Relaxed surfaces of TbYPt6 (Fm-3m)

Miller indices refer to the conventional cell with roughly a = 8.1 Å. A slab's termination, or an adsorbate's site, needn't be the most stable one. Unless it was free, the lattice is the bulk crystal's, which may come from another functional.

A (111) slab (18 Pt, 3 Tb and 3 Y atoms), relaxed in r2SCAN+rVV10 with the first 8 atoms held:
24
Lattice="5.7684 0 0 -2.8842 4.9956 0 0 0 27.1548" pbc="T T F"
Pt 0 1.665 12.4
Y 2.884 1.665 12.4
Pt -1.442 4.163 12.4
Pt 1.442 4.163 12.4
Pt 1.442 0.833 14.755
Pt 4.326 0.833 14.755
Tb 0 3.33 14.755
Pt 2.884 3.33 14.755
Y 0 3.33 7.542
Pt 1.436 0.829 7.75
Pt 4.333 0.829 7.75
Pt 2.884 3.338 7.75
Tb 0 0 10.047
Pt -1.426 2.507 10.042
Pt 1.426 2.507 10.042
Pt 0 4.977 10.042
Y 0 0 17.108
Pt 2.884 0.018 17.113
Pt 1.458 2.489 17.113
Pt 4.31 2.489 17.113
Pt 0 1.657 19.403
Pt -1.449 4.167 19.403
Pt 1.449 4.167 19.403
Tb 2.884 1.665 19.598

A (110) slab (24 Pt, 4 Tb and 4 Y atoms), relaxed in r2SCAN+rVV10:
32
Lattice="5.7684 0 0 0 8.1578 0 0 0 26.9169" pbc="T T F"
Pt 1.506 2.044 7.894
Pt 4.262 2.044 7.894
Y 0 4.112 9.051
Tb 0 8.13 9.06
Pt 2.884 4.122 9.241
Pt 2.884 8.115 9.245
Pt 1.443 6.116 10.508
Pt 4.326 6.116 10.508
Pt 1.412 2.038 10.6
Pt 4.356 2.038 10.6
Pt 0 4.112 11.968
Tb 2.884 4.107 12.044
Pt 0 8.12 11.966
Y 2.884 8.128 12.044
Pt 1.455 2.039 13.414
Pt 4.313 2.039 13.414
Pt 1.429 6.118 13.503
Pt 4.339 6.118 13.503
Tb 0 0.028 14.873
Pt 2.884 0.034 14.949
Y 0 4.049 14.873
Pt 2.884 4.041 14.951
Pt 1.472 6.117 16.317
Pt 4.297 6.117 16.317
Pt 1.442 2.037 16.408
Pt 4.327 2.037 16.408
Pt 0 0.043 17.676
Pt 0 4.036 17.671
Y 2.884 0.033 17.866
Tb 2.884 4.051 17.857
Pt 1.378 6.123 19.023
Pt 4.39 6.123 19.023

A (331) slab (36 Pt, 6 Tb and 6 Y atoms), relaxed in r2SCAN+rVV10 with the first 16 atoms held:
48
Lattice="5.7684 0 0 2.8842 12.572 0 0 0 25.6734" pbc="T T F"
Pt 2.884 3.97 11.433
Y 5.768 3.97 11.433
Pt 4.326 10.256 11.433
Pt 7.211 10.256 11.433
Tb 0 0 12.369
Pt 2.884 0 12.369
Pt 1.442 6.286 12.369
Pt 4.326 6.286 12.369
Pt 1.442 2.316 13.305
Pt 4.326 2.316 13.305
Y 2.884 8.602 13.305
Pt 5.768 8.602 13.305
Tb 2.884 4.632 14.24
Pt 5.768 4.632 14.24
Pt 4.326 10.918 14.24
Pt 7.211 10.918 14.24
Y 2.884 7.298 7.656
Pt 1.369 1.059 7.873
Pt 4.399 1.059 7.873
Pt 5.768 7.341 7.9
Tb 2.884 3.317 8.568
Pt 4.3 9.528 8.638
Pt 7.236 9.528 8.638
Pt 5.768 3.386 8.7
Pt 1.461 5.603 9.477
Pt 4.308 5.603 9.477
Pt 2.884 11.791 9.517
Y 5.768 11.866 9.467
Pt 1.461 1.641 10.522
Pt 4.308 1.641 10.522
Pt 2.884 7.882 10.473
Tb 5.768 7.944 10.539
Y 2.884 0.657 15.133
Pt 5.768 0.723 15.202
Pt 4.345 6.961 15.15
Pt 7.192 6.961 15.15
Pt 1.424 3.004 16.196
Pt 4.345 3.004 16.196
Tb 5.768 9.305 16.2
Pt 2.884 9.379 16.154
Pt 2.884 5.217 16.978
Pt 4.302 11.643 17.032
Pt 7.235 11.643 17.032
Y 5.768 5.282 17.12
Pt 2.884 1.26 17.766
Pt 4.255 7.537 17.802
Pt 7.282 7.537 17.802
Tb 5.768 1.303 18.005

A (211) slab (42 Pt, 7 Tb and 7 Y atoms), relaxed in r2SCAN+rVV10 with the first 24 atoms held:
56
Lattice="5.7684 0 0 0 14.1297 0 0 0 26.2038" pbc="T T F"
Pt 0 0 11.02
Tb 2.884 0 11.02
Pt 0 7.065 11.02
Y 2.884 7.065 11.02
Pt 1.442 4.71 11.853
Pt 4.326 4.71 11.853
Pt 1.442 11.775 11.853
Pt 4.326 11.775 11.853
Y 0 2.355 12.686
Pt 2.884 2.355 12.686
Tb 0 9.42 12.686
Pt 2.884 9.42 12.686
Pt 1.442 0 13.518
Pt 4.326 0 13.518
Pt 1.442 7.065 13.518
Pt 4.326 7.065 13.518
Pt 0 4.71 14.351
Tb 2.884 4.71 14.351
Pt 0 11.775 14.351
Y 2.884 11.775 14.351
Pt 1.442 2.355 15.183
Pt 4.326 2.355 15.183
Pt 1.442 9.42 15.183
Pt 4.326 9.42 15.183
Y 2.884 2.379 7.706
Tb 2.884 9.442 7.709
Pt 0 2.029 7.984
Pt 0 9.095 7.978
Pt 1.526 14.038 8.548
Pt 4.242 14.038 8.548
Pt 1.528 6.976 8.551
Pt 4.241 6.976 8.551
Tb 0 4.671 9.208
Y 0 11.736 9.192
Pt 2.884 4.702 9.31
Pt 2.884 11.769 9.311
Pt 1.472 2.411 10.214
Pt 4.296 2.411 10.214
Pt 1.472 9.477 10.21
Pt 4.296 9.477 10.21
Y 0 7.042 15.961
Pt 2.884 7.046 15.999
Tb 0 14.107 15.961
Pt 2.884 14.111 16
Pt 1.438 4.649 16.897
Pt 4.33 4.649 16.897
Pt 1.439 11.718 16.894
Pt 4.329 11.718 16.894
Pt 0 2.32 17.644
Pt 0 9.384 17.642
Y 2.884 2.373 17.816
Tb 2.884 9.434 17.801
Pt 1.41 7.056 18.323
Pt 4.359 7.056 18.323
Pt 1.411 14.128 18.329
Pt 4.357 14.128 18.329
